Relaxed structures from a DFT study of these cases:
- Al on In's site with added H near the interface of amorphous Al2O3 on bixbyite In2O3(001)
- Al on In's site near the interface of amorphous Al2O3 on bixbyite In2O3(001)

They can include metastable forms and reference structures, such as a clean host or a free molecule. Learned potentials proposed many of the starting structures, and made any amorphous part.

A periodic cell (Al45HIn47O138, net moment 1 μB), relaxed in r2SCAN:
231
Lattice="10.1571 0 0 0 10.1571 0 0 0 26.5713" pbc="T T T"
O 9.581 3.224 0.004
O 6.476 4.028 0.13
O 1.944 4.531 0.264
O 3.864 9.478 0.347
In 2.657 7.776 0.945
In 7.856 2.702 1.133
In 0.067 4.965 1.088
In 7.583 7.761 1.144
In 0.188 9.844 1.066
In 2.688 2.799 1.229
In 5.268 0.58 1.258
In 5.332 5.435 1.252
O 9.291 1.25 2.124
O 1.174 6.447 2.144
O 4.183 4.042 2.234
O 6.292 9.104 2.154
O 3.987 6.796 2.321
O 1.687 9.174 2.411
O 3.634 1.351 2.536
O 8.716 4.149 2.505
O 6.772 6.34 2.537
O 9.045 8.67 2.476
O 6.481 1.75 2.642
O 1.349 3.639 2.683
In 7.802 0.134 3.339
In 2.635 5.255 3.311
In 9.945 2.691 3.695
In 5.496 7.75 3.664
In 0.452 7.766 3.655
In 4.893 2.695 3.771
In 2.599 0.179 3.973
In 7.772 5.248 4.093
O 3.957 8.722 4.722
O 9.081 6.848 4.842
O 8.691 1.278 4.926
O 1.285 1.708 4.854
O 6.424 3.686 4.869
O 3.635 4.16 4.918
O 1.709 6.358 4.888
O 6.755 9.209 4.894
O 4.016 1.342 5.246
O 1.21 9.109 5.233
O 9.182 4.036 5.296
O 6.319 6.488 5.284
In 5.149 9.95 6.126
In 0.1 0.475 6.247
In 2.64 2.73 6.224
In 5.201 4.931 6.247
In 0.142 5.599 6.232
In 2.663 7.774 6.213
In 7.778 2.711 6.286
In 7.749 7.855 6.273
O 6.014 1.54 7.083
O 1.212 4.038 7.232
O 4.138 6.506 7.22
O 9.154 9.162 7.328
O 3.673 9.227 7.527
O 1.654 1.279 7.586
O 6.793 4.138 7.59
O 8.723 6.4 7.569
O 3.979 3.723 7.683
O 1.349 6.815 7.656
H 6.311 0.959 7.803
O 8.915 1.534 7.79
O 6.568 9.121 7.793
In 2.673 5.272 8.466
Al 8.007 0.028 8.573
In 4.933 7.874 8.749
In 0.463 2.675 8.77
In 9.986 7.767 8.794
In 5.511 2.848 8.854
In 2.677 0.178 9.094
In 7.788 5.271 9.1
O 6.889 1.177 9.672
O 9.124 3.681 9.843
O 6.445 6.856 9.814
O 4.043 1.748 9.929
O 1.343 8.765 9.899
O 8.732 9.279 9.933
O 1.716 4.123 9.998
O 3.67 6.409 9.968
O 6.406 4.076 10.346
O 4.089 9.169 10.3
O 1.269 1.367 10.359
O 9.208 6.453 10.351
In 7.836 2.661 11.212
In 5.247 0.516 11.253
In 0.156 4.879 11.317
In 5.259 5.636 11.288
In 2.702 7.823 11.305
In 7.746 7.805 11.288
In 0.158 9.999 11.331
In 2.688 2.68 11.362
O 4.157 4.042 12.157
O 6.302 9.135 12.215
O 1.252 6.431 12.341
O 9.192 1.365 12.366
O 6.437 1.799 12.534
O 8.759 4.097 12.619
O 6.817 6.375 12.598
O 9.117 8.769 12.641
O 4.043 6.884 12.694
O 1.704 9.187 12.671
O 3.647 1.301 12.831
O 1.371 3.648 12.77
In 7.68 0.131 13.43
In 2.749 5.272 13.384
In 4.948 2.738 13.819
In 0.42 7.733 13.81
In 9.999 2.727 13.923
In 5.525 7.746 13.941
In 7.886 5.304 14.133
In 2.588 0.072 14.281
O 3.848 4.253 14.808
O 8.931 6.977 14.868
O 6.998 8.954 14.879
O 4.173 9.04 15.006
O 1.079 1.408 15.081
O 6.724 3.562 15.065
O 8.697 1.126 15.193
O 5.835 1.222 15.152
O 6.125 6.143 15.245
O 2.145 6.291 15.24
O 9.344 4.164 15.334
O 1.126 8.902 15.449
Al 7.266 1.998 15.777
Al 8.015 8.066 15.949
Al 4.802 0.144 16.076
Al -0.001 0.169 16.093
Al 6.035 4.732 16.242
O 3.374 1.182 16.257
Al 3.071 4.93 16.278
O 1.613 3.872 16.407
Al 1.933 2.092 16.723
Al 0.065 4.776 16.718
Al 1.691 7.313 16.663
O 9.149 9.06 16.922
O 4.644 4.089 17.118
O 0.131 6.507 17.198
O 7.469 4.869 17.382
O 7.073 7.601 17.355
O 0.646 1.077 17.529
O 7.306 2.06 17.544
O 2.877 6.13 17.629
O 5.599 9.9 17.57
O 1.472 8.508 18.024
O 9.772 3.935 18.311
Al 8.006 3.469 18.408
Al 7.591 6.311 18.397
Al 9.875 8.127 18.361
O 2.458 2.779 18.465
Al 4.179 3.2 18.557
Al 5.865 8.298 18.569
Al 6.522 0.813 18.712
O 4.152 8.012 18.976
Al 0.762 0.702 19.269
O 5.02 1.813 19.377
Al 1.101 3.585 19.354
Al 3.394 6.237 19.387
O 6.204 6.588 19.389
O 8.902 6.946 19.446
Al 2.604 8.72 19.355
O 6.824 9.405 19.597
O 9.746 9.531 19.609
O 6.937 3.91 19.715
O 4.29 4.567 19.654
O 2.463 0.272 19.764
O 7.725 1.448 20.03
O 0.305 2.188 20.165
O 1.883 4.861 20.273
O 2.116 7.315 20.287
Al 5.946 5.314 20.595
Al 8.241 9.832 20.658
Al 3.939 1.015 20.773
Al 6.494 2.567 20.91
O 4.3 6.274 21.208
Al 8.569 6.783 21.252
Al 3.686 4.242 21.415
O 3.104 2.477 21.513
Al 9.269 2.271 21.559
Al 1.664 6.165 21.632
O 5.545 1.223 21.731
O 7.31 5.678 21.734
O 5.449 3.945 21.783
O 7.9 8.372 21.797
O 3.74 9.502 21.772
O 9.172 0.541 22.014
O 10.054 6.12 21.997
O 7.762 2.95 22.102
Al 3.992 7.725 22.195
O 0.153 3.396 22.497
O 2.509 4.68 22.705
Al 1.832 2.865 22.82
O 1.49 0.982 22.948
O 2.397 7.358 22.852
Al 6.937 4.236 23.084
Al 2.933 0.004 23.199
Al 6.946 8.297 23.342
Al 0.001 0.087 23.403
Al 9.955 4.959 23.399
Al 5.733 1.191 23.477
O 5.222 7.744 23.489
O 0.106 8.582 23.953
O 6.902 10.026 23.982
O 4.109 0.929 24.119
O 6.167 2.733 24.166
O 8.432 4.672 24.169
O 6.121 5.394 24.168
O 7.95 7.378 24.436
Al 1.751 7.711 24.531
O 1.65 3.162 24.602
O 0.849 5.886 24.556
O 2.496 9.356 24.653
O 9.484 1.068 24.781
Al 4.83 6.364 24.889
Al 2.326 4.884 25.148
O 4.11 4.592 25.318
Al 7.489 5.799 25.262
Al 7.919 0.363 25.381
O 3.13 6.814 25.434
Al 9.447 7.777 25.396
Al 0.461 2.263 25.576
Al 5.268 3.273 25.578
Al 3.225 0.48 25.749
O 6.019 6.741 26.289
O 0.874 8.081 26.322
O 8.605 9.155 26.309
O 4.216 2.014 26.431
O 1.584 1.178 26.524
O 6.938 1.175 26.533
O 8.784 6.346 26.547

A periodic cell (Al45HIn47O138, charge +1), relaxed in r2SCAN:
231
Lattice="10.1571 0 0 0 10.1571 0 0 0 26.5713" pbc="T T T"
O 6.493 4.024 0.133
O 1.969 4.53 0.269
O 3.88 9.479 0.354
In 2.68 7.772 0.939
In 7.883 2.695 1.114
In 0.086 4.971 1.063
In 7.6 7.754 1.135
In 0.218 9.834 1.06
In 5.296 0.576 1.247
In 2.711 2.792 1.226
In 5.345 5.433 1.243
O 9.32 1.24 2.101
O 1.196 6.438 2.14
O 6.311 9.097 2.14
O 4.206 4.037 2.235
O 4.005 6.796 2.331
O 1.72 9.169 2.425
O 8.75 4.134 2.488
O 6.789 6.335 2.531
O 9.072 8.659 2.472
O 3.669 1.341 2.56
O 6.514 1.739 2.634
O 1.383 3.628 2.685
In 7.83 0.117 3.318
In 2.657 5.247 3.301
In 0.48 7.761 3.644
In 9.986 2.671 3.671
In 5.51 7.758 3.656
In 4.924 2.679 3.758
In 2.672 0.151 3.994
In 7.792 5.213 4.059
O 1.356 1.695 4.838
O 6.45 3.662 4.849
O 9.103 6.806 4.805
O 4.011 8.732 4.772
O 8.759 1.26 4.875
O 3.66 4.145 4.911
O 1.736 6.354 4.88
O 6.782 9.183 4.864
O 6.311 6.437 5.248
O 1.244 9.101 5.235
O 4.13 1.346 5.31
O 9.21 4.011 5.28
In 0.154 0.488 6.221
In 7.795 2.65 6.232
In 2.687 2.71 6.21
In 5.223 4.889 6.235
In 0.158 5.587 6.208
In 2.683 7.773 6.208
In 7.732 7.776 6.2
In 5.262 9.973 6.223
O 6.491 1.229 7.244
O 1.265 4.048 7.207
O 4.116 6.444 7.204
O 9.057 9.203 7.168
O 8.715 6.373 7.538
O 3.679 9.205 7.55
O 1.718 1.281 7.578
O 6.815 4.084 7.558
O 1.323 6.838 7.64
O 9.072 1.608 7.742
O 4.029 3.647 7.681
O 6.509 8.849 7.749
Al 7.814 0.026 8.257
In 2.682 5.258 8.421
In 5.594 2.685 8.74
In 9.905 7.815 8.72
In 0.503 2.697 8.752
In 4.882 7.814 8.751
In 2.68 0.162 9.089
H 7.973 1.938 9.143
In 7.768 5.247 9.078
O 7.281 1.443 9.644
O 6.396 6.798 9.811
O 8.599 9.3 9.752
O 9.121 3.68 9.86
O 1.265 8.79 9.859
O 4.143 1.686 9.956
O 1.721 4.136 9.97
O 3.616 6.399 9.954
O 1.3 1.383 10.346
O 6.361 4.044 10.3
O 9.179 6.47 10.306
O 4.029 9.136 10.332
In 7.691 7.828 11.203
In 0.067 10.045 11.233
In 2.688 2.722 11.33
In 0.142 4.911 11.28
In 5.23 5.615 11.273
In 2.616 7.808 11.285
In 7.779 2.803 11.368
In 4.987 0.454 11.508
O 4.139 4.04 12.169
O 6.263 9.143 12.2
O 1.206 6.452 12.335
O 9.158 1.41 12.371
O 6.358 1.785 12.532
O 9.059 8.802 12.539
O 8.766 4.177 12.646
O 6.791 6.392 12.576
O 1.644 9.226 12.628
O 1.349 3.676 12.731
O 4.003 6.885 12.666
O 3.558 1.331 12.875
In 7.66 0.14 13.414
In 2.713 5.295 13.393
In 0.356 7.795 13.76
In 4.911 2.761 13.868
In 10.007 2.758 13.933
In 5.5 7.729 13.928
In 7.862 5.35 14.153
In 2.514 0.054 14.307
O 3.793 4.248 14.805
O 8.905 7.031 14.842
O 6.97 8.961 14.857
O 4.155 9.056 14.955
O 5.804 1.233 15.149
O 1.045 1.432 15.087
O 6.704 3.57 15.058
O 8.666 1.129 15.181
O 6.092 6.134 15.238
O 2.15 6.302 15.246
O 9.322 4.188 15.328
O 1.067 8.926 15.421
Al 7.242 2.002 15.775
Al 7.992 8.1 15.951
Al 4.777 0.138 16.064
Al 10.117 0.194 16.101
O 3.339 1.166 16.238
Al 6.034 4.736 16.261
Al 3.048 4.928 16.288
O 1.585 3.874 16.401
Al 1.915 2.099 16.732
Al 0.038 4.772 16.728
Al 1.663 7.287 16.675
O 9.119 9.083 16.931
O 4.629 4.088 17.11
O 0.092 6.508 17.181
O 7.056 7.592 17.34
O 7.47 4.867 17.383
O 0.628 1.086 17.534
O 7.287 2.064 17.536
O 2.838 6.112 17.644
O 5.584 9.893 17.552
O 1.456 8.505 18.008
O 9.762 3.933 18.318
Al 7.998 3.458 18.419
Al 7.593 6.316 18.395
Al 9.857 8.147 18.365
O 2.45 2.788 18.457
Al 4.173 3.203 18.561
Al 5.852 8.291 18.566
Al 6.504 0.81 18.704
O 4.137 8.001 18.958
Al 0.756 0.712 19.278
Al 2.594 8.718 19.342
O 5.005 1.805 19.365
Al 1.097 3.594 19.361
Al 3.37 6.228 19.397
O 6.204 6.59 19.383
O 8.9 6.957 19.443
O 6.814 9.404 19.586
O 9.74 9.541 19.609
O 6.924 3.913 19.712
O 4.286 4.568 19.655
O 2.457 0.27 19.756
O 7.713 1.452 20.011
O 0.307 2.198 20.175
O 1.884 4.872 20.274
O 2.104 7.325 20.288
Al 5.945 5.32 20.593
Al 8.231 9.842 20.654
Al 3.94 1.014 20.77
Al 6.501 2.57 20.911
O 4.297 6.278 21.205
Al 8.572 6.79 21.253
Al 3.695 4.244 21.423
O 3.109 2.479 21.511
Al 9.286 2.279 21.578
Al 1.666 6.174 21.637
O 5.55 1.227 21.727
O 7.312 5.685 21.73
O 5.456 3.95 21.787
O 7.901 8.379 21.793
O 3.746 9.505 21.77
O 9.172 0.546 22.013
O 10.057 6.125 22.002
O 7.773 2.958 22.094
Al 4 7.73 22.194
O 0.167 3.398 22.517
O 2.519 4.682 22.713
Al 1.847 2.864 22.826
O 1.498 0.98 22.946
O 2.407 7.36 22.856
Al 6.944 4.243 23.079
Al 2.942 0.005 23.201
Al 6.953 8.3 23.34
Al 0.009 0.083 23.396
Al 9.964 4.966 23.404
Al 5.742 1.192 23.473
O 5.228 7.746 23.491
O 0.121 8.58 23.955
O 6.911 10.027 23.98
O 4.12 0.93 24.122
O 6.178 2.735 24.163
O 8.439 4.675 24.168
O 6.13 5.396 24.169
O 7.959 7.382 24.436
Al 1.766 7.713 24.533
O 1.681 3.15 24.611
O 0.863 5.883 24.566
O 2.509 9.358 24.658
O 9.501 1.06 24.783
Al 4.842 6.372 24.887
Al 2.343 4.876 25.147
O 4.128 4.597 25.332
Al 7.5 5.801 25.256
Al 7.934 0.357 25.375
O 3.145 6.821 25.444
Al 9.459 7.779 25.393
Al 0.482 2.254 25.572
Al 5.286 3.275 25.576
Al 3.242 0.478 25.748
O 6.034 6.744 26.292
O 0.886 8.084 26.331
O 8.619 9.152 26.312
O 4.236 2.011 26.439
O 1.604 1.175 26.535
O 6.955 1.173 26.526
O 8.8 6.343 26.544
O 9.604 3.226 26.564

A periodic cell (Al45HIn47O138, charge +1), relaxed in r2SCAN:
231
Lattice="10.1571 0 0 0 10.1571 0 0 0 26.5713" pbc="T T T"
O 9.597 3.234 -0.002
O 6.482 4.033 0.137
O 1.961 4.539 0.277
O 3.87 9.49 0.36
In 2.671 7.784 0.945
In 7.872 2.708 1.119
In 0.076 4.98 1.071
In 7.588 7.769 1.134
In 0.207 9.846 1.062
In 2.701 2.8 1.231
In 5.337 5.444 1.25
In 5.285 0.59 1.252
O 9.309 1.253 2.106
O 1.185 6.45 2.147
O 6.3 9.111 2.143
O 4.194 4.049 2.236
O 3.994 6.807 2.337
O 1.705 9.183 2.428
O 8.737 4.152 2.493
O 6.778 6.354 2.533
O 9.057 8.674 2.474
O 3.654 1.353 2.564
O 6.499 1.755 2.637
O 1.372 3.638 2.688
In 7.816 0.136 3.322
In 2.644 5.259 3.306
In 0.464 7.776 3.646
In 9.973 2.687 3.674
In 5.499 7.775 3.662
In 4.908 2.695 3.764
In 2.643 0.17 3.998
In 7.781 5.248 4.063
O 6.435 3.697 4.835
O 9.089 6.839 4.823
O 3.988 8.745 4.767
O 8.738 1.289 4.88
O 1.329 1.706 4.852
O 3.641 4.158 4.913
O 1.717 6.365 4.886
O 6.763 9.213 4.866
O 1.216 9.114 5.239
O 4.096 1.36 5.309
O 9.201 4.043 5.275
O 6.304 6.471 5.261
In 0.112 0.496 6.236
In 2.663 2.723 6.22
In 7.785 2.706 6.224
In 5.209 4.911 6.234
In 0.144 5.607 6.214
In 2.661 7.784 6.205
In 7.725 7.833 6.216
In 5.22 9.983 6.212
O 6.451 1.289 7.181
O 1.236 4.056 7.213
O 4.09 6.453 7.206
O 9.03 9.249 7.229
O 6.798 4.118 7.549
O 3.628 9.219 7.544
O 1.666 1.293 7.589
O 8.698 6.401 7.552
O 4.024 3.655 7.672
O 1.32 6.844 7.657
O 6.446 8.885 7.737
O 9.002 1.633 7.769
Al 7.686 0.319 8.271
In 2.669 5.238 8.427
In 5.597 2.681 8.742
In 4.845 7.814 8.747
In 9.909 7.805 8.717
In 0.461 2.696 8.759
In 2.653 0.18 9.091
In 7.753 5.252 9.082
H 7.537 8.569 9.157
O 8.242 9.066 9.638
O 6.904 1.207 9.768
O 9.113 3.695 9.849
O 6.396 6.822 9.833
O 4.054 1.713 9.903
O 1.173 8.822 9.919
O 1.71 4.12 9.977
O 3.606 6.391 9.954
O 6.363 4.04 10.284
O 9.179 6.464 10.33
O 4.015 9.145 10.311
O 1.276 1.386 10.365
In 7.794 2.683 11.219
In 5.217 0.496 11.268
In 2.71 2.692 11.334
In 0.134 4.878 11.296
In 5.225 5.589 11.259
In 2.65 7.796 11.292
In 7.714 7.708 11.376
In 0.253 10.071 11.447
O 4.147 4.026 12.162
O 6.277 9.105 12.216
O 1.225 6.429 12.324
O 9.175 1.368 12.361
O 9.126 8.783 12.547
O 6.417 1.788 12.553
O 8.743 4.098 12.619
O 6.762 6.306 12.62
O 1.356 3.647 12.736
O 4.016 6.863 12.67
O 1.729 9.17 12.694
O 3.629 1.29 12.822
In 7.645 0.131 13.424
In 2.727 5.26 13.381
In 4.928 2.72 13.84
In 0.417 7.719 13.817
In 9.995 2.739 13.923
In 5.484 7.717 13.956
In 7.861 5.278 14.156
In 2.589 0.075 14.313
O 3.811 4.229 14.8
O 8.902 6.989 14.817
O 6.988 8.93 14.854
O 4.162 9.021 15.019
O 1.063 1.413 15.068
O 6.703 3.551 15.075
O 8.681 1.12 15.175
O 5.824 1.203 15.155
O 2.126 6.295 15.223
O 9.33 4.164 15.331
O 6.1 6.126 15.258
O 1.104 8.913 15.433
Al 7.253 1.986 15.782
Al 8.006 8.063 15.943
Al 4.795 0.127 16.088
Al 10.14 0.173 16.088
O 3.358 1.167 16.24
Al 6.031 4.723 16.268
Al 3.057 4.914 16.277
O 1.593 3.865 16.395
Al 1.923 2.091 16.726
Al 0.048 4.765 16.724
Al 1.676 7.291 16.671
O 9.136 9.062 16.911
O 4.625 4.078 17.114
O 0.101 6.503 17.171
O 7.073 7.589 17.35
O 7.471 4.859 17.387
O 0.639 1.074 17.523
O 7.299 2.051 17.543
O 2.849 6.112 17.623
O 5.595 9.888 17.573
O 1.462 8.495 18.017
O 9.767 3.927 18.313
Al 8.003 3.453 18.421
Al 7.601 6.306 18.399
Al 9.862 8.141 18.362
O 2.451 2.779 18.456
Al 4.173 3.196 18.565
Al 5.863 8.284 18.576
Al 6.514 0.805 18.718
O 4.144 7.99 18.959
Al 0.762 0.706 19.271
Al 2.604 8.715 19.345
O 5.01 1.802 19.37
Al 1.099 3.589 19.357
Al 3.362 6.217 19.391
O 6.215 6.587 19.391
O 8.91 6.948 19.445
O 6.822 9.399 19.6
O 9.741 9.539 19.602
O 6.932 3.909 19.718
O 4.289 4.564 19.656
O 2.463 0.268 19.755
O 7.721 1.45 20.024
O 0.309 2.192 20.169
O 1.882 4.882 20.251
O 2.115 7.325 20.295
Al 5.95 5.319 20.599
Al 8.24 9.836 20.66
Al 3.942 1.013 20.774
Al 6.503 2.569 20.918
O 4.301 6.271 21.21
Al 8.576 6.786 21.255
Al 3.703 4.245 21.425
O 3.11 2.481 21.51
Al 9.283 2.275 21.572
Al 1.669 6.171 21.637
O 5.549 1.228 21.732
O 7.317 5.681 21.736
O 5.46 3.948 21.79
O 7.908 8.375 21.799
O 3.747 9.505 21.774
O 9.179 0.543 22.015
O 10.061 6.123 22.004
O 7.773 2.953 22.104
Al 3.999 7.727 22.193
O 0.164 3.398 22.509
O 2.51 4.684 22.696
Al 1.844 2.867 22.824
O 2.408 7.359 22.86
O 1.5 0.985 22.952
Al 6.948 4.242 23.086
Al 2.943 0.006 23.204
Al 6.953 8.302 23.343
Al 0.011 0.088 23.402
Al 9.966 4.964 23.406
Al 5.74 1.196 23.478
O 5.228 7.746 23.491
O 0.119 8.584 23.959
O 6.91 10.03 23.983
O 4.117 0.934 24.126
O 6.176 2.738 24.169
O 8.442 4.678 24.173
O 6.13 5.397 24.175
O 7.957 7.386 24.442
Al 1.763 7.716 24.535
O 1.669 3.166 24.609
O 0.861 5.889 24.568
O 2.506 9.361 24.661
O 9.497 1.068 24.784
Al 4.84 6.376 24.888
Al 2.336 4.886 25.159
O 4.119 4.601 25.323
Al 7.5 5.805 25.26
Al 7.929 0.367 25.378
Al 9.456 7.785 25.397
O 3.141 6.825 25.451
Al 0.474 2.265 25.574
Al 5.279 3.283 25.578
Al 3.235 0.485 25.751
O 6.028 6.75 26.295
O 0.881 8.091 26.336
O 8.614 9.16 26.313
O 4.227 2.021 26.441
O 1.597 1.185 26.534
O 6.95 1.18 26.532
O 8.794 6.352 26.55

A periodic cell (Al45HIn47O138, charge +1), relaxed in r2SCAN:
231
Lattice="10.1571 0 0 0 10.1571 0 0 0 26.5713" pbc="T T T"
O 9.585 3.221 0.015
O 6.471 4.018 0.15
O 1.947 4.542 0.273
O 3.861 9.48 0.36
In 2.659 7.775 0.939
In 7.858 2.701 1.133
In 0.064 4.972 1.076
In 7.577 7.761 1.14
In 0.189 9.843 1.063
In 2.686 2.801 1.224
In 5.321 5.434 1.243
In 5.268 0.583 1.258
O 9.293 1.248 2.134
O 4.179 4.045 2.243
O 1.169 6.444 2.152
O 6.29 9.104 2.161
O 3.982 6.797 2.331
O 1.684 9.174 2.423
O 3.633 1.353 2.546
O 8.72 4.148 2.512
O 6.764 6.339 2.542
O 9.04 8.669 2.486
O 6.479 1.747 2.654
O 1.353 3.633 2.692
In 7.801 0.132 3.334
In 2.63 5.253 3.306
In 9.945 2.69 3.69
In 5.495 7.75 3.66
In 0.452 7.767 3.652
In 4.889 2.695 3.769
In 2.601 0.178 3.974
In 7.77 5.248 4.087
O 3.963 8.719 4.732
O 9.082 6.845 4.843
O 8.689 1.279 4.927
O 1.283 1.707 4.86
O 6.42 3.688 4.87
O 3.633 4.158 4.924
O 1.71 6.357 4.89
O 6.756 9.207 4.896
O 1.212 9.109 5.24
O 4.017 1.337 5.254
O 9.179 4.037 5.301
O 6.318 6.486 5.288
In 5.154 9.947 6.133
In 0.098 0.478 6.244
In 2.639 2.728 6.222
In 5.2 4.928 6.245
In 0.142 5.6 6.228
In 2.663 7.773 6.211
In 7.776 2.712 6.281
In 7.749 7.851 6.267
O 6.021 1.538 7.075
O 1.212 4.038 7.228
O 4.135 6.503 7.217
O 9.149 9.162 7.317
O 3.67 9.224 7.528
O 1.655 1.279 7.586
O 6.792 4.137 7.59
O 8.721 6.399 7.567
O 3.979 3.724 7.683
O 1.345 6.814 7.653
H 6.321 0.994 7.823
O 8.919 1.535 7.782
O 6.562 9.101 7.782
In 2.67 5.272 8.464
Al 8.002 0.023 8.564
In 0.465 2.675 8.771
In 9.98 7.767 8.792
In 4.926 7.871 8.752
In 5.508 2.85 8.856
In 2.674 0.176 9.096
In 7.785 5.272 9.101
O 6.882 1.175 9.648
O 9.121 3.678 9.834
O 6.441 6.855 9.807
O 4.04 1.746 9.92
O 1.34 8.764 9.889
O 8.73 9.275 9.921
O 1.711 4.122 9.989
O 3.666 6.411 9.96
O 6.404 4.078 10.339
O 9.206 6.449 10.342
O 4.084 9.169 10.296
O 1.267 1.364 10.353
In 7.833 2.664 11.212
In 5.233 0.516 11.261
In 0.152 4.877 11.319
In 5.256 5.636 11.292
In 2.698 7.823 11.307
In 7.745 7.805 11.29
In 0.156 9.997 11.332
In 2.685 2.679 11.363
O 4.152 4.043 12.146
O 6.303 9.137 12.203
O 1.251 6.432 12.33
O 9.185 1.364 12.352
O 6.43 1.802 12.519
O 8.754 4.098 12.611
O 6.816 6.372 12.589
O 9.119 8.766 12.632
O 4.042 6.883 12.686
O 1.706 9.189 12.661
O 3.646 1.299 12.817
O 1.363 3.647 12.757
In 7.675 0.132 13.431
In 2.743 5.271 13.385
In 4.946 2.735 13.824
In 0.423 7.731 13.814
In 9.996 2.724 13.925
In 5.523 7.74 13.946
In 7.883 5.301 14.135
In 2.585 0.072 14.284
O 3.834 4.241 14.798
O 8.929 6.976 14.856
O 7.002 8.944 14.869
O 4.176 9.041 14.993
O 5.842 1.214 15.135
O 1.077 1.409 15.071
O 6.72 3.559 15.059
O 8.695 1.128 15.179
O 6.119 6.131 15.236
O 2.147 6.294 15.232
O 9.343 4.165 15.326
O 1.126 8.908 15.439
Al 7.266 1.997 15.776
Al 8.02 8.064 15.947
Al 4.806 0.142 16.069
Al 0.002 0.169 16.091
O 3.375 1.183 16.236
Al 6.043 4.729 16.249
Al 3.073 4.923 16.277
O 1.611 3.871 16.398
Al 1.936 2.094 16.723
Al 0.062 4.77 16.719
Al 1.694 7.302 16.67
O 9.15 9.061 16.916
O 4.643 4.086 17.11
O 0.128 6.503 17.189
O 7.075 7.594 17.348
O 7.476 4.865 17.381
O 0.651 1.077 17.524
O 7.305 2.061 17.539
O 2.88 6.126 17.626
O 5.603 9.901 17.561
O 1.472 8.505 18.019
O 9.776 3.931 18.312
Al 8.01 3.463 18.416
Al 7.593 6.308 18.398
Al 9.874 8.131 18.361
O 2.461 2.783 18.459
Al 4.182 3.205 18.559
Al 5.87 8.299 18.565
Al 6.52 0.815 18.711
O 4.154 8.016 18.966
Al 0.763 0.705 19.27
O 5.019 1.813 19.374
Al 1.104 3.584 19.36
Al 3.417 6.249 19.383
O 6.203 6.588 19.385
O 8.903 6.947 19.445
Al 2.604 8.72 19.351
O 6.826 9.407 19.593
O 9.747 9.534 19.606
O 6.939 3.915 19.717
O 4.292 4.572 19.653
O 2.464 0.271 19.762
O 7.724 1.453 20.025
O 0.307 2.189 20.168
O 1.888 4.846 20.297
O 2.123 7.309 20.28
Al 5.947 5.317 20.599
Al 8.242 9.837 20.657
Al 3.94 1.017 20.773
Al 6.497 2.57 20.912
O 4.306 6.281 21.207
Al 8.571 6.787 21.252
Al 3.681 4.244 21.416
O 3.105 2.476 21.518
Al 9.275 2.276 21.566
Al 1.667 6.168 21.629
O 5.547 1.226 21.732
O 7.31 5.684 21.74
O 5.449 3.948 21.786
O 7.902 8.376 21.798
O 3.742 9.504 21.777
O 9.172 0.544 22.016
O 10.058 6.125 22
O 7.765 2.954 22.104
Al 3.997 7.728 22.196
O 0.159 3.397 22.51
O 2.522 4.68 22.729
Al 1.838 2.866 22.83
O 2.4 7.359 22.852
O 1.49 0.984 22.96
Al 6.938 4.24 23.084
Al 2.935 0.006 23.203
Al 6.948 8.301 23.341
Al 0.001 0.089 23.404
Al 9.958 4.965 23.4
Al 5.733 1.193 23.477
O 5.223 7.743 23.497
O 0.111 8.584 23.962
O 6.9 10.027 23.987
O 4.11 0.931 24.128
O 6.17 2.733 24.174
O 8.436 4.677 24.173
O 6.122 5.391 24.18
O 7.951 7.385 24.444
Al 1.754 7.712 24.526
O 1.656 3.16 24.617
O 0.849 5.892 24.567
O 2.5 9.355 24.659
O 9.483 1.064 24.79
Al 4.833 6.374 24.89
Al 2.33 4.883 25.148
O 4.115 4.601 25.349
Al 7.496 5.805 25.257
Al 7.917 0.361 25.384
O 3.132 6.822 25.443
Al 9.451 7.78 25.399
Al 0.459 2.26 25.578
Al 5.271 3.275 25.582
Al 3.226 0.478 25.751
O 6.023 6.747 26.3
O 0.871 8.089 26.339
O 8.605 9.154 26.32
O 4.216 2.013 26.44
O 1.581 1.177 26.538
O 6.943 1.167 26.548
O 8.784 6.346 26.555
